Relaxed point defects in H3O2 (C2/c)

Each is one defect in a periodic cell, named by the atoms that it adds and removes. Nearby atoms may have rearranged, and its site needn't be the most stable one. Unless it was free, the lattice is the bulk crystal's, which may come from another functional.

One interstitial O atom (H72O49, charge -2), loosely relaxed in r2SCAN+rVV10:
121
Lattice="4.609 0 7.7955 0 9.2456 0 -10.5288 0 3.7474" pbc="T T T"
O -0.266 7.523 0.242
O -2.32 5.35 1.159
H -1.773 6.145 1.424
O -0.99 7.567 1.513
H -1.862 1.401 1.697
H 0.649 4.406 1.794
H -2.636 4.866 1.974
H -3.659 9.06 1.968
H -0.229 8.036 2.146
H -4.475 3.491 2.246
O -5.361 6.317 2.239
O -1.133 1.747 2.31
H -0.224 3.157 2.341
H -4.473 7.715 2.405
O 0.373 3.898 2.604
O -3.901 8.459 2.723
O 0.824 8.516 2.843
H 1.417 7.257 2.946
O -3.325 3.962 3.133
O -7.21 8.626 3.196
H -7.01 3.209 3.434
H -9.049 4.743 3.411
H -2.782 3.213 3.461
H 1.621 3.278 3.466
O -6.097 6.255 3.502
H -6.784 7.775 3.485
O -1.849 1.754 3.587
H -2.619 7.951 3.557
H 0.532 8.955 3.664
H -4.491 0.26 3.842
H -0.202 4.89 3.786
H -3.691 4.551 3.947
H -9.975 5.995 3.864
H -7.675 9.079 3.958
H -9.689 1.26 4.068
O 2.231 2.81 4.111
O -6.356 2.852 4.126
H -1.164 1.317 4.196
O -9.416 5.248 4.178
H -5.339 5.87 4.161
O -1.92 7.638 4.211
H -5.387 1.538 4.31
H -1.092 6.164 4.262
O -4.76 0.831 4.61
O -0.558 5.39 4.573
O -4.302 5.337 4.931
H -8.158 5.969 4.947
O -8.553 0.746 4.957
O -0.007 0.728 5.049
H -3.75 6.078 5.238
H -8.041 1.508 5.316
H 0.584 1.479 5.312
O 1.421 2.903 5.329
O -7.142 2.972 5.352
O -2.724 7.588 5.432
H -3.594 1.296 5.508
H 0.581 5.945 5.591
H -5.413 8.857 5.613
H -9.007 0.174 5.711
H -1.271 4.417 5.695
O -7.674 6.428 5.691
H -0.274 0.214 5.851
H 2.097 3.228 6.012
H -6.423 3.352 5.982
H -4.786 4.517 6.018
H -6.34 7.595 6.023
H -2.091 7.99 6.098
H 2.721 9.207 6.067
O -2.895 1.62 6.172
H -2.117 3.115 6.191
O 1.189 6.327 6.296
O -5.641 8.21 6.315
H 1.898 7.892 6.438
O -1.61 3.913 6.485
O -5.241 3.899 6.735
O -8.669 6.284 6.751
O 2.301 8.709 6.819
H -4.623 3.186 6.996
O 3.148 3.688 7.047
O -0.909 8.517 7.085
O -3.712 1.727 7.385
H 3.745 2.978 7.384
H -0.426 7.722 7.421
H -4.605 7.887 7.43
H -0.458 3.464 7.47
O 0.344 6.211 7.487
H 3.678 7.981 7.455
H -2.31 4.951 7.65
H 2.868 4.287 7.788
H -1.232 9.066 7.847
H 1.775 0.342 7.918
H -7.377 1.086 7.948
H -7.691 6.808 7.917
H -3.079 1.345 8.066
O 0.222 3.138 8.146
H 1.034 5.856 8.142
O -3.867 7.682 8.096
H -5.64 4.64 8.21
H -3.197 6.196 8.215
H -6.831 8.792 8.314
H 0.978 1.686 8.37
O -2.625 5.415 8.463
O -7.082 7.27 8.541
O -6.898 0.528 8.583
O 1.498 0.914 8.705
H -6.432 6.575 8.817
O -1.842 0.86 9
O -5.741 5.075 9.089
H -5.711 1.158 9.346
H -1.342 1.668 9.277
O -0.576 3.166 9.371
H -1.436 5.95 9.391
O -4.556 7.832 9.376
H -3.236 4.31 9.532
H -6.389 4.554 9.605
H -2.091 0.336 9.815
O -5.056 1.626 9.961
H -4.105 3.005 9.964
H -3.823 8.171 9.953
O -3.481 3.701 10.279
O -5.795 1.611 11.222

One interstitial O atom (H72O49, charge +1, atomic moments summing to 0.9 μB), loosely relaxed in r2SCAN+rVV10:
121
Lattice="4.609 0 7.7955 0 9.2456 0 -10.5288 0 3.7474" pbc="T T T"
O -0.105 7.506 0.305
O -2.219 5.277 1.211
H -1.665 6.051 1.502
H -1.762 1.323 1.634
O -0.828 7.477 1.572
H 0.69 4.31 1.828
H -3.624 9.036 1.867
H -2.574 4.77 2.015
H -4.473 3.374 2.191
O -5.33 6.246 2.156
H -0.153 7.9 2.197
O -1.088 1.688 2.294
H -4.491 7.741 2.303
H -0.188 3.096 2.399
O 0.38 3.872 2.648
O -3.949 8.495 2.636
O -7.541 8.493 3.027
O -3.261 3.909 3.115
O 0.975 8.57 3.098
H -8.772 4.619 3.222
H -6.983 7.731 3.323
H -2.729 3.137 3.437
O -6.177 6.229 3.352
O -1.885 1.692 3.516
H -6.895 3.396 3.465
H 1.601 7.905 3.467
H -2.73 7.972 3.543
H 1.579 3.398 3.635
H -4.587 0.224 3.795
H -0.292 4.922 3.834
H -7.863 9.014 3.809
H -3.605 4.44 3.887
H 0.602 9.089 3.865
H -5.519 5.91 4.044
H -9.857 6.103 3.965
H -9.711 1.387 4.067
H -1.221 1.312 4.177
H -5.442 1.524 4.243
O -6.281 3.034 4.151
O -9.242 5.331 4.165
O -2.055 7.623 4.206
O 2.238 3.082 4.33
H -1.156 6.196 4.323
O -4.902 0.769 4.569
O -0.6 5.433 4.621
H -8.458 5.776 4.636
O -8.563 0.823 4.923
O -4.303 5.422 5.013
O -0.024 0.764 5.066
H -8.003 1.572 5.241
O -7.148 3.074 5.324
H -3.75 6.188 5.312
H 0.518 1.516 5.393
O -2.861 7.62 5.426
H -3.699 1.315 5.462
O 1.363 3.026 5.497
H 0.612 5.908 5.595
O -7.535 6.582 5.589
H -8.902 0.301 5.705
H -0.339 0.219 5.84
H -1.297 4.434 5.75
H -4.616 4.914 5.801
H 2.952 9.003 5.834
H -5.537 9.099 5.762
H -6.489 3.398 6.016
O -3.031 1.693 6.119
H -2.187 7.97 6.09
H -2.177 3.137 6.201
H 1.968 3.386 6.19
H -6.528 7.907 6.166
O 1.263 6.219 6.298
H 2.071 7.72 6.321
O -1.638 3.904 6.522
H 3.832 4.552 6.497
O -5.907 8.578 6.53
O 2.63 8.482 6.617
O -7.739 5.821 6.703
O -5.297 3.883 6.995
O -0.972 8.495 7.001
H -4.727 3.109 7.246
O 3.332 3.913 7.209
O -3.836 1.691 7.345
H -0.435 7.74 7.337
H 3.903 3.11 7.448
H -0.441 3.376 7.449
H -4.756 7.93 7.432
O 0.407 6.24 7.48
H 3.803 7.912 7.485
H -2.334 4.802 7.632
H -6.547 0.3 7.684
H 1.969 0.251 7.746
H -5.6 4.33 7.817
O -7.944 6.571 7.799
H -1.3 9.037 7.769
H -3.16 1.325 8.002
O 0.241 3.02 8.103
H 2.95 4.483 8.055
H -3.23 6.083 8.126
O -4.073 7.523 8.057
H 1.092 1.537 8.207
H -7.442 1.569 8.156
H 1.04 5.869 8.153
O -2.685 5.31 8.427
O -6.887 0.816 8.471
O 1.657 0.791 8.522
H -6.972 5.751 8.777
O -1.963 0.791 8.907
H -1.397 1.536 9.222
O -6.182 5.318 9.225
H -5.736 1.387 9.329
O -0.542 3.016 9.333
H -1.371 5.886 9.284
O -4.805 7.53 9.317
H -3.278 4.47 9.441
H -5.571 6.094 9.394
H -2.274 0.254 9.685
H -4.11 7.932 9.939
O -5.046 1.787 9.971
H -4.21 3.134 10.011
O -3.644 3.931 10.265
O -5.798 1.779 11.22

One interstitial O atom (H72O49, charge -1, atomic moments summing to 0.8 μB), loosely relaxed in r2SCAN+rVV10:
121
Lattice="4.609 0 7.7955 0 9.2456 0 -10.5288 0 3.7474" pbc="T T T"
O -0.255 7.523 0.243
O -2.333 5.387 1.153
H -1.762 6.17 1.42
O -0.947 7.537 1.532
H -1.866 1.39 1.681
H 0.641 4.411 1.82
H -3.697 9.107 1.923
H -2.619 4.89 1.959
H -4.503 3.48 2.205
O -5.372 6.292 2.22
H -0.166 7.984 2.169
O -1.137 1.72 2.3
H -0.241 3.151 2.333
H -4.483 7.735 2.348
O 0.337 3.9 2.618
O -3.939 8.492 2.675
O 0.885 8.439 2.86
H 1.478 7.218 3.031
O -7.369 8.484 3.046
O -3.294 3.898 3.149
O -6.179 6.249 3.438
H -6.662 7.145 3.373
H -2.742 3.139 3.463
H -6.936 3.238 3.523
H 1.575 3.29 3.491
H -8.985 4.781 3.501
H -2.63 7.998 3.489
O -1.858 1.717 3.569
H 0.592 8.915 3.662
H -4.574 0.201 3.788
H -0.243 4.884 3.783
H -7.827 8.986 3.786
H -3.602 4.44 3.926
H -9.914 6.034 3.943
H -9.691 1.252 4.108
O 2.204 2.834 4.127
H -1.159 1.301 4.182
O -6.266 2.904 4.218
H -1.113 6.174 4.24
O -1.96 7.667 4.163
H -5.453 1.493 4.31
O -9.332 5.305 4.265
O -4.896 0.713 4.587
O -0.601 5.395 4.566
H -5.016 5.807 4.565
O -8.517 0.642 4.921
O 0.005 0.721 5.019
O -4.236 5.456 5.069
H -8.122 5.938 5.072
H -7.982 1.381 5.288
H 0.585 1.469 5.31
H -3.663 6.238 5.273
O -7.092 2.877 5.414
O 1.419 2.915 5.36
O -2.793 7.657 5.361
H -3.642 1.245 5.462
H -5.56 8.908 5.472
H 0.572 5.944 5.56
H -8.956 0.079 5.685
H -1.298 4.432 5.68
H -0.283 0.2 5.808
O -7.586 6.325 5.834
H 2.105 3.256 6.022
H -6.571 7.578 5.955
O -2.963 1.621 6.104
H -6.454 3.284 6.085
H -2.15 8 6.057
H 2.701 9.221 6.105
H -2.147 3.126 6.154
O -5.875 8.263 6.19
H -4.795 4.475 6.286
O 1.186 6.33 6.255
H 1.886 7.891 6.439
O -1.654 3.924 6.463
O 2.29 8.696 6.843
O -5.241 3.87 6.935
O -8.578 6.246 6.885
H -5.081 7.879 6.863
O -0.979 8.485 7.038
H -4.627 3.127 7.138
O 3.182 3.745 7.052
O -3.759 1.668 7.324
H 3.759 3.026 7.404
H -0.461 3.483 7.43
O 0.347 6.229 7.45
H -0.462 7.706 7.365
H 3.662 7.967 7.475
H -2.307 4.926 7.656
O -4.141 7.497 7.72
H 2.869 4.324 7.795
H -1.241 9.063 7.799
H 1.752 0.341 7.906
H -7.441 1.222 8.036
H -3.098 1.333 8.002
H -7.616 6.859 8.037
O 0.22 3.17 8.109
H 1.038 5.883 8.108
H -3.221 6.153 8.164
H 0.97 1.705 8.335
H -6.82 8.948 8.338
H -5.536 4.735 8.417
O -2.622 5.417 8.455
O -6.938 0.652 8.647
O -6.958 7.352 8.584
O 1.473 0.93 8.685
O -4.34 8.3 8.775
H -6.344 6.643 8.907
O -1.847 0.886 8.954
H -1.354 1.7 9.233
O -0.594 3.194 9.326
O -5.63 5.205 9.276
H -1.42 5.936 9.33
H -5.711 1.234 9.395
H -3.199 4.291 9.613
H -2.121 0.375 9.76
H -6.299 4.694 9.785
O -5.02 1.63 10.022
H -4.05 2.99 10.07
H -3.436 8.265 10.136
O -3.422 3.694 10.37
O -5.772 1.657 11.274

One interstitial O atom (H72O49, charge +3, atomic moments summing to 2.5 μB), relaxed in r2SCAN+rVV10:
121
Lattice="4.609 0 7.7955 0 9.2456 0 -10.5288 0 3.7474" pbc="T T T"
O -0.073 7.68 0.331
H -2.159 1.2 0.922
O -2.397 5.495 1.104
H -1.819 6.228 1.424
O -0.931 7.701 1.514
O -1.258 1.872 1.766
H -3.675 8.974 1.829
H 0.723 4.439 1.936
H -2.727 4.961 1.886
H -4.417 3.28 2.126
H -0.294 8.049 2.193
O -5.314 6.29 2.269
H -0.254 3.235 2.351
H -4.524 7.711 2.379
O -3.995 8.523 2.639
O 0.377 3.903 2.701
O -1.554 1.164 2.911
O -3.329 3.965 3.016
O -7.544 8.351 3.098
O 1.006 8.67 3.143
H -2.668 3.329 3.37
O -6.175 6.214 3.444
H -7.002 7.541 3.374
H 1.551 7.858 3.376
H -6.946 3.206 3.499
H 1.51 3.339 3.625
H -2.701 7.986 3.583
H -4.603 0.137 3.682
H -8.84 4.85 3.715
H -3.702 4.468 3.793
H -0.303 4.874 3.851
H -7.899 8.799 3.892
O -1.716 1.962 3.968
H 0.689 9.104 3.984
H -5.511 5.877 4.14
O -6.306 2.802 4.184
H -9.757 6.117 4.151
H -5.52 1.493 4.256
O 2.216 2.987 4.267
H -1.22 6.122 4.331
O -2.064 7.656 4.277
O -4.941 0.683 4.499
H -9.359 1.109 4.456
O -9.175 5.391 4.473
O -0.651 5.379 4.637
H -0.698 1.115 4.968
O -4.349 5.357 5.024
O -8.628 0.812 5.092
H -5.4 0.058 5.228
O 0.111 0.678 5.349
H -8.021 1.612 5.326
H -3.792 6.1 5.348
O -7.13 2.826 5.385
H -8.03 6.001 5.35
O -2.954 7.643 5.438
H -3.517 1.25 5.537
H 0.719 1.454 5.536
O 1.459 2.899 5.51
H 0.486 5.965 5.499
H 2.925 9.018 5.687
H -1.256 4.374 5.774
H -4.66 4.804 5.788
H -9.019 0.236 5.95
O -7.386 6.419 6.016
H -6.468 3.214 6.07
H -6.526 7.765 6.083
H -2.334 7.986 6.125
H 2.105 3.327 6.159
O 1.157 6.376 6.152
H 2.05 7.736 6.201
O -2.943 1.577 6.266
H -2.141 3.102 6.28
O -5.947 8.557 6.305
H -0.423 9.112 6.412
O 2.609 8.517 6.479
O -1.559 3.844 6.567
H -5.198 8.199 6.846
O -5.347 3.782 6.937
O 3.254 3.956 7.065
O -0.915 8.491 7.108
O -8.211 6.434 7.217
H -4.766 3.066 7.28
H -0.346 7.643 7.342
H 1.968 0.172 7.43
O -3.863 1.528 7.4
H -0.412 3.257 7.391
O 0.374 6.379 7.381
H 3.882 8.003 7.442
H -6.579 0.37 7.492
H 3.806 3.262 7.457
H -5.682 4.345 7.686
H -2.171 4.788 7.687
H 2.881 4.516 7.814
H -7.575 6.022 7.883
H -1.272 9.041 7.919
H 1 1.559 7.981
H -7.46 1.652 8.043
O 0.279 2.856 8.036
H -3.223 1.195 8.093
H 1.072 6.037 8.056
H -3.033 6.069 8.122
O -4.034 7.793 8.102
O 1.615 0.757 8.224
O -6.89 0.859 8.299
O -2.509 5.328 8.468
O -6.37 5.425 8.789
O -1.887 0.651 8.952
H -5.859 1.247 9.092
H -5.838 6.174 9.111
H -1.334 1.436 9.224
O -4.726 7.762 9.248
O -0.468 2.832 9.287
H -1.325 5.898 9.369
H -3.134 4.334 9.638
H -6.686 4.915 9.583
H -2.18 0.144 9.75
O -5.104 1.489 9.859
H -3.993 3.045 10.02
H -4.001 7.965 10.003
O -3.477 3.781 10.394
O -5.773 1.352 11.008

H in place of one O atom (H73O47, charge +1), loosely relaxed in r2SCAN+rVV10:
120
Lattice="4.609 0 7.7955 0 9.2456 0 -10.5288 0 3.7474" pbc="T T T"
O -0.092 7.589 0.34
O -2.334 5.479 1.219
H -1.803 6.249 1.532
O -0.92 7.739 1.538
H -3.504 8.96 1.696
H 0.678 4.337 1.999
H -2.664 4.938 1.994
H -4.452 3.298 2.197
O -5.354 6.346 2.227
H -4.467 7.781 2.229
H -0.206 7.994 2.216
H -1.762 1.191 2.443
O -3.883 8.541 2.493
H -0.248 3.147 2.648
O 0.39 3.871 2.833
O -1.449 1.86 3.073
O -3.261 3.885 3.076
O -7.595 8.502 3.088
O 0.961 8.448 3.156
H -2.641 3.153 3.299
H 1.526 7.686 3.446
H -7.023 7.762 3.408
H -7.044 3.298 3.499
O -6.107 6.342 3.487
H -2.738 7.959 3.497
H -4.595 0.284 3.733
H 1.634 3.287 3.678
H -1.018 1.387 3.842
H -8.89 4.789 3.788
H -3.581 4.36 3.896
H -0.238 4.927 3.91
H -7.933 9.029 3.858
H 0.641 8.965 3.947
H -5.432 5.929 4.113
H -9.836 1.288 4.213
H -5.476 1.533 4.244
O -6.359 2.965 4.158
H -9.768 6.058 4.249
O -2.075 7.635 4.178
O 2.289 2.882 4.329
H -1.17 6.201 4.336
O -4.911 0.771 4.531
O -9.219 5.31 4.573
O -0.603 5.463 4.673
O -8.628 0.798 5.016
O -0.025 0.773 5.029
O -4.24 5.341 5.017
H -8.045 1.549 5.303
H -3.709 6.112 5.328
H 0.519 1.514 5.385
O -7.149 2.962 5.388
H -7.988 5.894 5.446
O -2.907 7.638 5.383
H -3.715 1.3 5.486
H 0.489 5.945 5.534
O 1.5 2.915 5.553
H 2.83 8.923 5.58
H -5.58 9.051 5.723
H -8.887 0.241 5.798
H -0.441 0.287 5.791
H -1.303 4.386 5.813
H -4.594 4.833 5.799
H -6.472 3.331 6.044
O -7.32 6.293 6.088
H -2.254 8.017 6.052
O -3.064 1.656 6.166
H 2.145 3.349 6.195
O 1.215 6.246 6.219
H 1.864 7.46 6.201
H -6.457 7.762 6.169
H -2.179 3.099 6.268
O 2.453 8.343 6.402
O -5.932 8.533 6.498
O -1.605 3.842 6.582
O -5.279 3.868 6.942
O -1.056 8.551 6.98
O 3.306 3.96 7.124
H 2.02 8.976 7.065
H -4.737 3.103 7.256
O -8.097 6.283 7.319
H -0.534 7.782 7.303
O -3.902 1.636 7.366
O 0.427 6.341 7.446
H 3.877 7.857 7.437
H -4.712 7.969 7.417
H 3.876 3.244 7.48
H -0.405 3.288 7.46
H -6.63 0.109 7.66
H -5.6 4.393 7.721
H -2.292 4.828 7.741
H -1.413 9.06 7.764
H 2.958 4.509 7.881
H 2.788 1.205 8.003
H -3.237 1.285 8.039
H -7.41 5.919 7.97
H 1.241 1.609 8.066
O 0.282 2.925 8.108
H 1.094 5.969 8.12
O -4.053 7.585 8.073
O 1.891 0.854 8.181
H -7.557 1.37 8.166
H -3.192 6.098 8.187
O -7.056 0.559 8.46
O -2.636 5.351 8.514
O -2.03 0.751 8.938
O -6.239 5.401 8.887
H -1.445 1.487 9.239
H -5.67 6.153 9.188
O -0.498 2.888 9.342
O -4.852 7.627 9.304
H -1.43 5.946 9.399
H -5.883 1.173 9.496
H -3.334 4.354 9.622
H -2.339 0.222 9.724
H -6.559 4.89 9.678
H -4.162 7.968 9.96
O -5.238 1.624 10.111
H -4.244 3.095 10.096
O -3.664 3.825 10.401
O -5.957 1.641 11.382

H in place of one O atom (H73O47, charge -1), loosely relaxed in r2SCAN+rVV10:
120
Lattice="4.609 0 7.7955 0 9.2456 0 -10.5288 0 3.7474" pbc="T T T"
O -0.061 7.429 0.442
H -0.905 0.539 1.019
O -2.441 5.236 1.227
H -1.848 5.922 1.602
H -1.186 0.606 1.704
O -0.725 7.237 1.731
H -3.803 9.068 1.724
H 0.664 4.29 2.016
H -2.859 4.664 1.976
O -5.42 6.312 2.235
H -4.562 7.775 2.341
H -0.155 7.797 2.342
H -4.336 3.334 2.387
O -3.996 8.547 2.583
H -0.325 3.205 2.887
O 0.422 3.908 2.895
O -3.49 3.726 2.995
O -7.563 8.519 3.028
O -1.423 2.23 3.241
O 0.975 8.567 3.198
H -2.292 2.726 3.295
H -7.035 7.741 3.337
H -2.797 8.016 3.427
H -6.986 3.36 3.496
O -6.229 6.268 3.453
H 1.557 7.842 3.528
H -4.622 0.243 3.727
H 1.596 3.362 3.709
H -3.835 4.267 3.733
H -8.819 4.765 3.773
H -7.882 9.03 3.816
H -0.239 4.989 3.877
H -9.671 1.329 3.97
H -1.208 1.714 4.044
H 0.605 9.086 3.978
H -5.55 5.897 4.113
O -2.136 7.66 4.11
H -5.475 1.543 4.211
O -6.334 3.003 4.18
H -9.726 6.012 4.247
H -1.204 6.251 4.273
O 2.281 2.97 4.357
O -4.945 0.767 4.518
O -9.166 5.261 4.563
O -0.647 5.517 4.628
O -8.546 0.778 4.977
O -4.376 5.388 4.997
O -0.052 0.76 5.105
H -7.995 1.536 5.292
H -3.804 6.153 5.255
O -2.988 7.618 5.305
H -3.755 1.322 5.427
O -7.135 2.993 5.385
H 0.528 1.462 5.478
H -8.029 5.868 5.492
O 1.473 2.915 5.575
H 0.525 5.992 5.567
H -1.38 4.48 5.711
H -5.597 9.04 5.659
H -0.447 0.231 5.845
H -8.903 0.272 5.758
H -4.656 4.878 5.799
H 3.087 8.95 5.891
H -2.335 7.95 6.012
O -3.083 1.695 6.08
H -6.473 3.346 6.063
O -7.349 6.289 6.115
H -6.477 7.754 6.139
H -2.256 3.188 6.156
H 2.123 3.313 6.235
O 1.233 6.291 6.227
H 2.169 7.694 6.329
O -5.934 8.521 6.443
O -1.717 3.948 6.479
O 2.747 8.425 6.66
O -1.224 8.428 6.934
O -5.284 3.871 6.978
O 3.32 3.909 7.107
O -3.871 1.672 7.311
H -4.718 3.106 7.261
H -0.577 7.765 7.265
H 3.896 3.159 7.383
O -8.098 6.358 7.368
H -4.75 7.991 7.381
H -0.461 3.386 7.471
O 0.44 6.368 7.454
H -6.576 0.241 7.623
H 1.722 0.21 7.638
H -2.332 4.877 7.646
H 3.829 7.835 7.651
H -1.449 9.046 7.684
H -5.592 4.386 7.769
H 2.918 4.365 7.908
H -3.16 1.343 7.977
H -7.428 5.965 8.013
O -4.074 7.624 8.034
H 0.8 1.48 8.086
O 0.204 3.034 8.12
H 1.062 5.908 8.109
H -3.202 6.163 8.129
O 0.984 0.517 8.205
H -7.431 1.512 8.163
O -6.869 0.74 8.431
O -2.655 5.401 8.435
O -2.006 0.861 8.824
O -6.237 5.403 8.923
H -1.406 1.662 9.106
H -5.611 1.294 9.224
H -5.684 6.165 9.224
O -0.639 2.906 9.326
O -4.841 7.641 9.275
H -1.457 5.926 9.36
H -2.296 0.348 9.612
H -3.241 4.416 9.596
H -6.574 4.893 9.712
O -4.92 1.667 9.861
H -4.149 8.003 9.92
H -4.087 3.104 10.019
O -3.569 3.872 10.364
O -5.71 1.7 11.09

O in place of one H atom (H71O49, charge +1), loosely relaxed in r2SCAN+rVV10:
120
Lattice="4.609 0 7.7955 0 9.2456 0 -10.5288 0 3.7474" pbc="T T T"
O -0.041 7.507 0.378
H -2.107 1.059 1.003
O -2.338 5.443 1.179
H -1.811 6.212 1.502
O -0.9 7.686 1.546
H -3.642 8.949 1.813
H 0.751 4.385 1.873
O -0.766 3.158 1.967
H -2.677 4.92 1.957
H -4.495 3.337 2.21
H -0.213 7.995 2.226
O -0.768 1.829 2.323
O -5.379 6.253 2.261
H -4.522 7.698 2.326
O -3.961 8.467 2.607
O 0.317 3.875 2.682
O -3.334 3.925 3.123
O -7.575 8.473 3.053
O 0.984 8.466 3.149
H -2.749 3.205 3.427
H -7.022 7.717 3.371
H 1.521 7.681 3.427
O -1.678 1.655 3.456
H -7.03 3.322 3.508
O -6.174 6.262 3.489
H 1.57 3.141 3.592
H -2.756 7.964 3.552
H -4.629 0.233 3.782
H -8.89 4.709 3.751
H -7.896 9.009 3.827
H -3.674 4.441 3.911
H -0.306 4.967 3.89
H 0.685 8.971 3.948
H -9.767 1.291 4.029
H -5.493 5.913 4.149
H -1.022 1.329 4.18
O -6.356 2.976 4.17
O -2.079 7.64 4.224
H -5.489 1.52 4.259
O 2.23 2.855 4.272
H -9.78 5.974 4.266
H -1.203 6.223 4.359
O -4.935 0.759 4.565
O -9.219 5.218 4.558
O -0.619 5.482 4.669
O -8.564 0.776 4.958
O 0.052 0.772 5.111
O -4.289 5.398 5.057
H -8.001 1.53 5.266
O -7.152 2.987 5.396
H -7.95 5.852 5.407
H -3.743 6.161 5.365
O -2.893 7.642 5.438
H -3.724 1.299 5.472
H 0.573 1.541 5.45
O 1.431 2.992 5.489
H 0.55 6.044 5.537
H -8.866 0.244 5.738
H -5.607 9.05 5.727
H 2.949 9.063 5.679
H -1.274 4.399 5.811
H -4.615 4.866 5.836
H -0.354 0.267 5.876
O -3.056 1.667 6.133
H -6.466 3.34 6.053
H 2.123 3.372 6.13
O -7.327 6.272 6.068
H -2.23 8.023 6.096
H -2.16 3.111 6.249
O 1.231 6.395 6.21
H -6.477 7.749 6.164
H 1.973 7.715 6.293
O -5.95 8.515 6.498
O 2.578 8.513 6.528
O -1.583 3.847 6.573
O -5.276 3.866 6.952
O 3.285 3.905 7.027
O -1.015 8.567 7
H 2.146 9.152 7.237
H -4.718 3.109 7.262
H 3.847 3.158 7.342
O -8.154 6.215 7.273
H -0.492 7.796 7.324
O -3.867 1.654 7.353
O 0.432 6.372 7.433
H -4.718 7.966 7.402
H -0.399 3.286 7.464
H 3.988 7.882 7.471
H -6.631 0.098 7.638
H -5.595 4.398 7.73
H -2.295 4.837 7.714
H 2.954 4.422 7.808
H -1.37 9.08 7.784
H -7.466 5.891 7.944
H -3.197 1.294 8.018
H -7.532 1.376 8.146
O 0.273 2.92 8.13
H 1.104 5.978 8.088
O -4.052 7.596 8.058
H 1.126 1.552 8.169
H -3.19 6.116 8.158
O 1.701 0.745 8.343
O -6.994 0.596 8.443
O -2.645 5.36 8.484
O -2.01 0.759 8.935
O -6.265 5.419 8.853
H -5.696 6.17 9.156
H -5.685 1.205 9.296
H -1.449 1.506 9.255
O -0.535 2.929 9.346
O -4.845 7.62 9.288
H -1.451 5.898 9.401
H -3.313 4.388 9.616
H -6.578 4.897 9.639
H -2.328 0.217 9.709
O -5.035 1.605 9.937
H -4.152 7.959 9.945
H -4.176 3.083 10.048
O -3.646 3.844 10.385
O -5.841 1.621 11.156

O in place of one H atom (H71O49, charge -1), loosely relaxed in r2SCAN+rVV10:
120
Lattice="4.609 0 7.7955 0 9.2456 0 -10.5288 0 3.7474" pbc="T T T"
O -0.141 7.462 0.282
O -2.377 5.433 1.196
H -1.8 6.186 1.485
O -0.928 7.589 1.506
H -1.726 1.241 1.735
H 0.631 4.325 1.844
H -3.59 8.996 1.842
H -2.657 4.888 1.977
H -0.233 7.97 2.146
H -4.469 3.359 2.195
O -5.307 6.246 2.241
H -4.457 7.706 2.325
O -1.117 1.607 2.44
H -0.229 3.053 2.358
O 0.272 3.857 2.646
O -3.914 8.475 2.629
O -3.282 3.872 3.127
O 0.861 8.455 3.114
O -7.538 8.573 3.101
H -6.98 7.796 3.338
H 1.434 7.719 3.437
H -2.763 3.094 3.456
H -6.996 3.252 3.479
H 1.506 3.275 3.504
O -6.128 6.291 3.454
H -2.708 7.964 3.542
O -1.988 1.611 3.621
H -8.832 4.739 3.703
H -4.567 0.24 3.796
H -0.335 4.824 3.795
H -3.618 4.402 3.901
H 0.553 9.001 3.882
H -7.735 9.069 3.973
H -5.47 5.925 4.125
H -9.765 6.018 4.12
O -10.052 1.549 4.18
O 2.168 2.882 4.154
O -6.314 2.951 4.178
O -2.028 7.604 4.199
H -1.323 1.281 4.303
H -5.472 1.48 4.325
H -1.202 6.116 4.272
O -9.199 5.286 4.46
O -4.878 0.736 4.597
O -0.662 5.35 4.581
O -4.258 5.403 5.039
O -0.029 0.766 5.104
H -3.713 6.169 5.341
O -7.805 0.454 5.361
H -7.775 1.434 5.374
H 0.54 1.531 5.369
O 1.386 2.989 5.383
O -7.141 3.074 5.376
H -8.057 5.853 5.395
O -2.821 7.617 5.426
H -3.692 1.267 5.475
H 0.51 5.917 5.506
H -1.31 4.362 5.736
H -5.464 8.855 5.733
H 3 9.01 5.746
H -8.627 0.162 5.814
H -4.581 4.883 5.832
H -0.307 0.253 5.907
H -6.463 3.422 6.03
H 2.052 3.438 6.003
O -7.388 6.243 6.045
O -3.016 1.622 6.142
H -2.15 7.988 6.085
H -2.176 3.078 6.23
O 1.164 6.318 6.163
H -6.313 7.553 6.153
H 2.076 7.782 6.26
O -1.628 3.848 6.526
O -5.665 8.225 6.469
O 2.651 8.523 6.556
O 3.164 4.045 6.938
O -5.224 3.945 6.961
O -0.989 8.509 7.044
H 3.671 3.203 7.161
O -3.85 1.673 7.343
H -4.728 3.16 7.297
O -8.17 6.267 7.28
H -0.411 3.334 7.442
O 0.377 6.269 7.392
H -0.452 7.738 7.353
H 3.844 7.92 7.428
H -6.636 0.033 7.472
H -4.571 7.869 7.456
H 2.037 0.244 7.727
H -5.579 4.445 7.745
H -2.273 4.86 7.688
H 2.851 4.497 7.76
H -1.331 9.032 7.822
H -7.516 1.303 7.925
H -7.466 5.964 7.942
H -3.205 1.324 8.032
O 0.268 2.986 8.103
H 1.066 5.927 8.051
O -6.984 0.542 8.241
H 1.145 1.508 8.208
H -3.118 6.153 8.229
O -3.902 7.609 8.181
O 1.677 0.738 8.517
O -2.562 5.371 8.488
O -6.262 5.489 8.844
O -1.981 0.784 8.951
H -5.661 1.563 8.988
H -5.709 6.231 9.184
H -1.427 1.543 9.251
O -0.534 2.999 9.33
H -1.375 5.878 9.376
O -4.769 7.643 9.354
O -5.41 2.362 9.495
H -3.199 4.33 9.649
H -6.621 4.952 9.613
H -2.308 0.268 9.746
H -4.199 3.104 10.026
H -4.13 8.035 10.038
O -3.526 3.772 10.398
O -6.252 1.757 10.972
